Relaxed surfaces of TiTe5 (Cmcm)

Miller indices refer to the conventional cell with roughly a = 3.9 Å, b = 14.3 Å, c = 13.6 Å. A slab's termination, or an adsorbate's site, needn't be the most stable one. Unless it was free, the lattice is the bulk crystal's, which may come from another functional.

A (010) slab (20 Te and 4 Ti atoms), relaxed in r2SCAN+D3(BJ):
24
Lattice="3.9018 0 0 0 13.593 0 0 0 26.9385" pbc="T T F"
Te 0 8.842 7.331
Te 0 11.547 7.331
Te 1.951 3.398 8.652
Ti 1.951 10.195 8.938
Te 0 0.933 9.29
Te 0 5.863 9.29
Te 1.951 7.724 10.438
Te 1.951 12.666 10.438
Ti 0 3.398 10.788
Te 0 10.195 11.065
Te 1.951 2.043 12.39
Te 1.951 4.753 12.39
Te 1.951 8.84 14.549
Te 1.951 11.55 14.549
Te 0 3.398 15.874
Ti 0 10.195 16.15
Te 1.951 0.927 16.5
Te 1.951 5.869 16.5
Te 0 7.73 17.649
Te 0 12.66 17.649
Ti 1.951 3.398 18.001
Te 1.951 10.195 18.286
Te 0 2.046 19.608
Te 0 4.751 19.608

A (021) slab (40 Te and 8 Ti atoms), relaxed in r2SCAN+D3(BJ):
48
Lattice="3.9018 0 0 0 30.7587 0 0 0 27.5693" pbc="T T F"
Te 0 28.561 7.575
Te 1.951 30.646 7.887
Te 0 11.441 8.018
Te 1.951 26.136 8.033
Te 1.951 5.548 9.013
Te 1.951 9.238 9.382
Te 0 20.447 9.472
Te 0 24.101 9.733
Ti 1.951 11.988 9.981
Ti 0 27.016 10.016
Te 1.951 3.159 10.28
Te 1.951 28.965 10.718
Te 0 13.913 10.834
Te 0 18.101 10.827
Ti 0 5.114 11.065
Te 0 8.019 11.192
Ti 1.951 20.087 11.534
Te 1.951 22.975 11.585
Te 0 11.427 11.977
Te 1.951 26.552 12.052
Te 1.951 6.09 12.949
Te 0 21.195 13.345
Te 1.951 1.466 13.462
Te 0 3.64 13.54
Te 0 16.551 14.029
Te 1.951 18.725 14.107
Te 0 29.755 14.224
Te 1.951 14.101 14.62
Te 1.951 24.398 15.518
Te 0 8.764 15.592
Ti 1.951 0.104 16.036
Te 1.951 27.975 15.985
Te 0 12.172 16.377
Ti 0 15.077 16.504
Te 0 2.09 16.742
Te 0 6.278 16.735
Te 1.951 21.985 16.852
Te 1.951 17.032 17.289
Ti 1.951 8.203 17.589
Ti 0 23.934 17.553
Te 0 26.849 17.836
Te 0 30.502 18.098
Te 1.951 10.953 18.188
Te 1.951 14.643 18.556
Te 1.951 24.814 19.536
Te 0 8.75 19.551
Te 1.951 20.304 19.683
Te 0 22.389 19.994

A (111) slab (30 Te and 6 Ti atoms), relaxed in r2SCAN+D3(BJ) with the first 16 atoms held:
36
Lattice="7.4539 0 0 1.0212 14.105 0 0 0 25.0387" pbc="T T F"
Te 6.959 2.998 10.431
Te 1.288 8.652 10.401
Te 3.103 1.431 11.009
Te 4.885 7.085 10.979
Te 1.383 5.724 11.714
Te 4.885 9.698 11.703
Te 3.007 12.696 12.005
Ti 0.54 1.077 12.287
Ti 2.829 8.001 12.752
Te 1.383 10.487 13.034
Te 1.986 3.354 13.325
Te 6.959 13.485 13.336
Te 7.72 7.647 14.03
Te 5.938 1.993 14.06
Te 2.081 0.426 14.638
Te 3.864 6.08 14.608
Te 3.603 9.511 6.514
Te 3.504 2.185 7.035
Te 3.143 13.962 7.363
Te 3.274 6.87 7.594
Te 5.882 10.103 7.907
Ti 1.585 1.985 8.948
Ti 3.817 8.962 9.268
Te 2.825 4.484 9.535
Te 2.394 11.457 9.451
Te 6.887 0.359 9.77
Te 3.936 8.719 15.268
Te 0.545 4.594 15.504
Te 1.996 11.726 15.588
Ti 7.006 0.116 15.771
Ti 1.784 7.093 16.09
Te 5.962 13.08 17.132
Te 7.55 2.208 17.444
Te 1.247 9.221 17.676
Te 7.319 6.893 18.004
Te 8.241 13.672 18.525

A (001) slab (10 Te and 2 Ti atoms), relaxed in r2SCAN+D3(BJ) with the first 5 atoms held:
12
Lattice="3.9018 0 0 1.9509 7.1941 0 0 0 27.1776" pbc="T T F"
Te 1.951 3.02 11.177
Te 3.902 4.174 13.031
Te 1.951 1.075 14.147
Ti 3.902 2.675 15.502
Te 1.951 4.802 15.502
Te 3.902 6.299 7.537
Te 3.902 2.68 8.589
Ti 1.951 4.691 8.907
Te 3.902 6.252 10.262
Te 1.951 1.162 16.904
Te 3.902 4.199 17.933
Te 1.951 3.031 19.671

A (133) slab (50 Te and 10 Ti atoms), relaxed in r2SCAN+D3(BJ):
60
Lattice="9.2741 0 0 -1.8871 16.3468 0 0 0 26.9068" pbc="T T F"
Te 4.138 2.006 6.898
Te 7.265 8.112 6.971
Te 5.914 5.77 7.553
Te 1.272 15.831 7.573
Te 8.853 0.53 7.669
Ti 1.909 1.805 8.367
Te 0.131 10.37 8.59
Te 3.588 6.692 9.047
Te 4.306 9.456 9.026
Te 8.744 2.842 9.128
Ti 7.167 9.459 9.311
Te 6.158 12.153 9.414
Te -1.044 14.023 9.737
Te 3.176 3.744 9.87
Te 4.527 15.165 10.12
Te 7.118 6.888 10.339
Ti 8.832 0.206 10.473
Te 2.506 0.302 10.508
Ti 4.709 7.822 11.448
Te 6.368 1.093 11.635
Te 1.789 7.702 11.63
Te 1.136 4.577 11.77
Te 7.164 9.114 12.043
Te 3.509 10.353 12.024
Te 5.654 12.392 12.35
Te 0.859 1.661 12.571
Te 4.685 5.213 12.634
Te 2.061 13.556 12.623
Te 7.384 14.976 12.812
Ti 4.512 14.92 12.954
Ti 2.299 6.005 13.953
Te -0.572 5.95 14.095
Te 7.84 2.917 14.336
Te 4.75 7.369 14.284
Te 2.126 15.712 14.273
Te 1.158 8.533 14.556
Te 3.303 10.572 14.883
Te -0.352 11.812 14.863
Te 7.563 0.001 15.137
Te 2.331 3.485 15.272
Te 5.022 13.223 15.277
Ti 2.103 13.103 15.458
Te 6.193 4.276 16.398
Ti -0.133 4.372 16.434
Te -0.306 14.037 16.568
Te 2.285 5.76 16.787
Te 5.523 0.835 17.037
Te 7.856 6.902 17.17
Te 0.653 8.772 17.492
Ti -0.356 11.466 17.596
Te -0.045 1.736 17.779
Te 2.505 11.469 17.88
Te 3.224 14.233 17.859
Te 6.681 10.555 18.317
Ti 6.79 2.773 18.54
Te -0.154 4.048 19.238
Te 5.54 5.094 19.334
Te 0.898 15.155 19.354
Te -0.453 12.813 19.935
Te 4.561 2.572 20.009

A (115) slab (50 Te and 10 Ti atoms), relaxed in r2SCAN+D3(BJ):
60
Lattice="7.4539 0 0 -2.348 23.2226 0 0 0 25.352" pbc="T T F"
Te 0.577 22.175 6.504
Te 6.017 10.943 6.898
Te 0.608 0.324 7.001
Te 4.455 19.584 8.025
Te 5.639 14.528 8.179
Te 3.711 2.745 8.29
Te 3.277 5.464 8.385
Ti -1.021 21.482 8.491
Te 6.745 6.888 8.629
Te -0.403 16.87 8.567
Ti 5.559 9.391 8.766
Te 3.087 8.536 9.171
Te 0.703 19.64 9.598
Te 3.745 16.377 10.081
Te 4.473 11.427 10.233
Te 4.328 21.18 10.243
Ti 5.558 18.528 10.388
Te 0.538 22.803 10.378
Ti 4.783 6.489 10.615
Te 2.097 2.348 10.692
Te 5.602 3.782 10.666
Te -0.484 8.413 10.891
Te -1.214 13.636 10.88
Te 2.187 5.453 11.324
Te -0.186 16.534 11.658
Te 3.58 18.047 12.307
Te 3.448 8.291 12.4
Te 2.605 13.594 12.412
Te -0.367 19.673 12.512
Ti 4.73 15.466 12.569
Ti 3.745 3.5 12.783
Te -0.96 22.516 12.84
Te 5.87 5.373 12.94
Te 4.895 0.919 13.045
Te 5.027 10.675 12.952
Te 1.207 2.433 13.694
Te -1.165 13.513 14.028
Te 2.235 5.33 14.472
Te 1.505 10.553 14.461
Ti 3.693 12.477 14.737
Te 2.873 15.184 14.686
Te -1.075 16.618 14.66
Ti 2.918 0.438 14.964
Te -1.865 19.386 14.974
Te 4.002 7.539 15.119
Te 1.799 21.009 15.109
Te 4.73 2.59 15.271
Te -2.03 22.549 15.754
Te 5.388 10.43 16.181
Ti 2.916 9.575 16.586
Te 1.73 12.078 16.723
Te 1.424 2.097 16.785
Ti -0.306 20.707 16.861
Te 5.198 13.502 16.967
Te 4.764 16.221 17.062
Te 2.836 4.438 17.173
Te 1.672 22.605 17.327
Te 0.414 18.642 18.351
Te 2.458 8.023 18.454
Te -1.904 20.014 18.848

A (153) slab (60 Te and 12 Ti atoms), relaxed in r2SCAN+D3(BJ) with the first 26 atoms held:
72
Lattice="12.1203 0 0 -2.7 15.2657 0 0 0 26.754" pbc="T T F"
Te 8.048 14.362 11.155
Te 9.472 3.521 11.474
Te 4.12 5.039 11.483
Te 2.923 2.082 11.839
Ti 6.952 4.788 11.975
Te 6.063 7.537 12.026
Te 4.908 10.894 11.984
Te 9.472 5.935 12.708
Te 8.318 9.292 12.666
Ti 7.428 12.042 12.717
Te -0.663 14.747 12.853
Te -1.86 11.79 13.209
Te 4.908 13.308 13.218
Te 6.332 2.467 13.536
Te 0.98 3.985 13.545
Te 11.903 1.028 13.901
Ti 3.812 3.734 14.037
Te 1.768 9.84 14.046
Te 2.923 6.483 14.088
Te 5.177 8.238 14.728
Te 6.332 4.881 14.77
Ti 4.288 10.988 14.779
Te 8.318 13.693 14.915
Te 7.12 10.736 15.271
Te 1.768 12.254 15.28
Te 3.192 1.413 15.599
Te 10.72 7.161 7.346
Te 3.103 5.328 7.38
Te 2.464 11.925 7.458
Te 9.894 3.986 7.73
Te 3.464 7.99 7.677
Te -1.016 12.977 7.912
Te 0.349 9.555 8.017
Ti 1.12 6.859 8.368
Te 4.101 13.89 8.485
Te 8.467 1.795 8.772
Ti 1.41 13.971 8.907
Te 1.747 0.186 9.054
Te 0.224 4.422 9.418
Te 7.339 6.114 9.38
Te 6.169 3.252 9.657
Te 8.01 11.938 9.94
Ti 10.125 5.86 9.992
Te 9.149 8.566 9.981
Te -0.641 10.382 10.6
Te 5.177 0.573 10.721
Ti -1.598 13.096 10.669
Te 0.534 6.933 10.972
Te 1.273 12.771 11.246
Te 9.968 3.005 15.508
Te -1.415 8.842 15.782
Te 6.064 15.202 16.033
Ti 0.718 2.679 16.085
Te -0.239 5.393 16.155
Te 3.23 3.837 16.814
Te 2.091 7.209 16.773
Ti 1.115 9.915 16.762
Te 5.072 12.523 17.097
Te -1.105 11.353 17.336
Te 3.902 9.661 17.374
Te 0.073 0.324 17.7
Ti 9.83 1.804 17.847
Te 2.773 13.981 17.982
Te 7.139 1.885 18.269
Ti 10.12 8.916 18.386
Te 10.892 6.22 18.737
Te 0.136 2.798 18.842
Te 1.346 11.789 19.024
Te 7.776 7.785 19.077
Te 8.776 3.85 19.296
Te 0.521 8.614 19.408
Te 8.138 10.447 19.374

A (021) slab (20 Te and 4 Ti atoms), relaxed in r2SCAN+D3(BJ) with the first 8 atoms held:
24
Lattice="3.9018 0 0 1.9509 15.3794 0 0 0 26.9683" pbc="T T F"
Ti 3.902 4.978 11.38
Te 3.902 7.863 11.549
Te 3.902 11.398 11.879
Te 1.951 5.973 13.26
Te 1.951 1.317 13.708
Te 3.902 3.495 13.861
Te 1.951 14.218 14.309
Te 3.902 8.793 15.69
Te 1.951 13.37 7.406
Te 1.951 0.073 7.694
Te 3.902 10.936 7.901
Te 1.951 5.414 9.328
Te 1.951 8.961 9.675
Ti 1.951 11.863 9.862
Te 1.951 3.021 10.596
Te 3.902 13.819 10.555
Te 3.902 12.311 16.125
Ti 3.902 15.224 16.188
Te 3.902 1.812 16.958
Te 3.902 6.415 17.026
Ti 1.951 8.415 17.719
Te 1.951 11.215 18.018
Te 1.951 14.818 18.252
Te 3.902 9.158 19.611
